Relaxed point defects in Ag3Hg2In3Te8 (P-4)

Each is one defect in a periodic cell, named by the atoms that it adds and removes. Nearby atoms may have rearranged, and its site needn't be the most stable one. Unless it was free, the lattice is the bulk crystal's, which may come from another functional.

One interstitial I atom (Ag12Hg8IIn12Te32, charge -1), loosely relaxed in r2SCAN+rVV10:
65
Lattice="-12.9762 0 0 0 -12.9762 0 -6.4881 -6.4881 12.8303" pbc="T T T"
In -9.748 -3.301 0.075
Ag -6.372 -12.841 0.15
In -9.698 -9.869 0.344
Te -8.507 -7.388 1.044
Te -1.526 -7.995 1.526
Te -1.688 -1.615 1.541
Te -11.605 -11.511 1.635
Te -4.718 -11.13 1.571
Te -11.552 -4.765 1.641
Te -8.173 -1.531 1.593
Te -4.891 -4.822 1.69
Ag -6.193 -8.498 2.144
I -8.04 -10.674 2.854
Ag -13.085 -9.723 3.135
Ag -6.665 -3.223 3.138
In -3.208 -12.87 3.156
In -3.266 -6.567 3.214
In -9.833 -6.324 3.244
Ag -13.312 -3.306 3.178
In -9.906 -13.046 3.297
Te -4.896 -14.588 4.64
Te -11.338 -8.185 4.703
Te -5.009 -8.223 4.667
Te -11.63 -14.822 4.808
Te -14.524 -11.381 4.846
Te -14.676 -4.949 4.863
Te -8.194 -4.755 4.865
Te -9.007 -12.322 5.89
Hg -6.324 -12.801 6.22
Hg -9.453 -9.636 6.212
Hg -6.406 -6.385 6.285
Hg -16.225 -16.075 6.428
Hg -3.254 -9.763 6.375
Hg -12.892 -6.548 6.394
Hg -9.814 -16.038 6.622
Hg -12.798 -12.967 6.562
Te -14.718 -7.994 8.01
Te -8.05 -8.02 8.012
Te -4.771 -4.906 8.026
Te -14.633 -14.514 8.15
Te -4.802 -11.425 8.119
Te -11.391 -4.926 8.13
Te -7.958 -14.642 8.184
Te -11.439 -11.145 8.172
Ag -9.763 -12.925 9.506
In -6.524 -9.762 9.591
Ag -9.818 -6.632 9.622
In -6.445 -16.38 9.684
In -13.084 -16.277 9.681
In -13.195 -9.639 9.67
Ag -16.225 -6.431 9.731
Ag -16.283 -13.03 9.853
Te -11.237 -14.684 11.116
Te -8.072 -18.076 11.171
Te -8.138 -11.394 11.216
Te -17.804 -8.182 11.186
Te -17.834 -14.788 11.338
Te -14.56 -11.396 11.324
Te -11.486 -8.055 11.291
Te -14.615 -17.892 11.385
In -9.492 -16.248 12.717
Ag -12.568 -12.989 12.736
Ag -19.326 -12.93 12.677
Ag -6.474 -6.67 12.746
In -9.807 -9.744 12.775

One interstitial I atom (Ag12Hg8IIn12Te32, charge +1), loosely relaxed in r2SCAN+rVV10:
65
Lattice="-12.9762 0 0 0 -12.9762 0 -6.4881 -6.4881 12.8303" pbc="T T T"
Ag -12.8 -6.534 0.013
Ag -6.422 -0.113 0.04
Te -11.297 -11.334 1.45
Te -4.882 -11.358 1.53
Te -7.976 -8.119 1.507
Te -1.66 -8.007 1.487
Te -1.544 -1.655 1.522
Te -11.294 -4.853 1.574
Te -4.905 -4.859 1.601
Te -8.096 -1.614 1.622
Ag -12.324 -9.025 2.489
In -3.343 -13.128 3.001
Ag -6.451 -9.749 3.12
In -9.503 -6.381 3.079
Ag -12.961 -3.278 3.111
In -9.737 -12.909 3.174
In -3.239 -6.457 3.203
Ag -6.494 -3.24 3.15
Te -11.384 -14.611 4.7
Te -8.025 -11.342 4.733
Te -4.912 -8.115 4.729
Te -14.541 -4.837 4.742
Te -4.944 -14.659 4.797
I -13.34 -10.32 4.844
Te -11.143 -7.916 4.767
Te -7.986 -4.815 4.806
Te -15.331 -12.17 5.405
Hg -9.639 -9.744 6.378
Hg -13.004 -6.479 6.409
Hg -3.239 -3.28 6.402
Hg -9.737 -3.227 6.361
Hg -6.539 -12.989 6.459
Hg -6.469 -6.505 6.475
Hg -3.568 -9.622 6.632
Hg -12.722 -13.33 6.768
Te -14.601 -8.12 8.042
Te -11.278 -4.937 8.024
Te -8.143 -14.608 8.084
Te -11.224 -11.385 8.107
Te -8.132 -8.082 8.1
Te -4.79 -4.935 8.095
Te -14.615 -14.738 8.234
Te -4.981 -11.422 8.236
In -6.453 -16.241 9.6
In -12.94 -9.753 9.605
In -12.882 -16.356 9.683
Ag -16.175 -12.954 9.677
Ag -9.667 -12.96 9.71
In -6.575 -9.713 9.74
Ag -16.153 -6.525 9.66
Ag -9.722 -6.467 9.69
Te -8.046 -17.889 11.226
Te -17.792 -14.608 11.198
Te -11.32 -14.599 11.202
Te -14.533 -11.383 11.234
Te -17.823 -8.075 11.223
Te -11.326 -8.117 11.22
Te -14.481 -17.994 11.256
Te -8.047 -11.455 11.34
In -16.084 -16.243 12.712
In -9.691 -16.246 12.768
Ag -12.882 -12.964 12.767
In -9.726 -9.787 12.807
In -16.172 -9.71 12.784
Ag -19.429 -6.501 12.794

One interstitial I atom (Ag12Hg8IIn12Te32, atomic moments summing to 0.7 μB), relaxed in r2SCAN+rVV10:
65
Lattice="-12.9762 0 0 0 -12.9762 0 -6.4881 -6.4881 12.8303" pbc="T T T"
Ag -12.844 -12.965 0.049
In -3.176 -9.704 0.026
Ag -6.374 -6.5 0.032
Ag -0.174 -6.525 0.031
In -3.276 -3.252 0.009
Ag -6.65 -0.159 0.051
Te -4.838 -11.456 1.472
Te -8.162 -8.054 1.48
Te -11.377 -4.981 1.496
Te -1.603 -1.584 1.538
Te -11.249 -11.321 1.583
Te -1.584 -8.147 1.728
Te -4.833 -4.905 1.657
Te -8.152 -1.786 1.707
In -8.5 -11.928 2.31
Ag -6.497 -9.752 2.874
Ag -13.099 -3.42 2.907
In -3.227 -12.982 3.207
Ag -12.865 -9.788 3.194
In -9.738 -6.487 3.208
Ag -6.416 -3.288 3.22
In -3.227 -6.505 3.305
Te -4.979 -8.186 4.694
Te -4.873 -14.603 4.799
Te -14.538 -11.364 4.777
Te -11.379 -8.105 4.814
Te -14.56 -4.823 4.818
Te -8.119 -4.839 4.791
I -9.889 -13.009 4.909
Te -11.866 -15.088 5.012
Te -7.72 -10.844 5.153
Hg -3.269 -9.72 6.347
Hg -6.534 -6.529 6.384
Hg -16.244 -16.231 6.481
Hg -6.356 -12.949 6.522
Hg -13.009 -6.497 6.473
Hg -9.906 -3.483 6.533
Hg -13.252 -13.115 6.558
Hg -9.813 -9.536 6.671
Te -8.181 -14.615 7.947
Te -11.413 -11.434 8.036
Te -14.664 -8.109 8.079
Te -4.866 -4.963 8.063
Te -4.753 -11.33 8.172
Te -8.101 -7.966 8.25
Te -14.766 -14.65 8.313
Te -11.374 -5.08 8.306
In -6.552 -16.234 9.518
Ag -9.725 -12.996 9.584
In -12.988 -9.76 9.614
In -12.969 -16.265 9.729
In -6.482 -9.739 9.685
Ag -16.213 -6.487 9.704
Ag -16.252 -12.905 9.84
Ag -9.664 -6.477 9.949
Te -18.058 -14.486 11.146
Te -11.306 -14.579 11.247
Te -8.157 -11.388 11.229
Te -14.642 -17.856 11.328
Te -7.977 -17.825 11.338
Te -14.496 -11.42 11.293
Te -17.821 -8.113 11.276
Te -11.42 -8.114 11.274
In -16.412 -16.092 12.682
In -16.183 -9.783 12.811
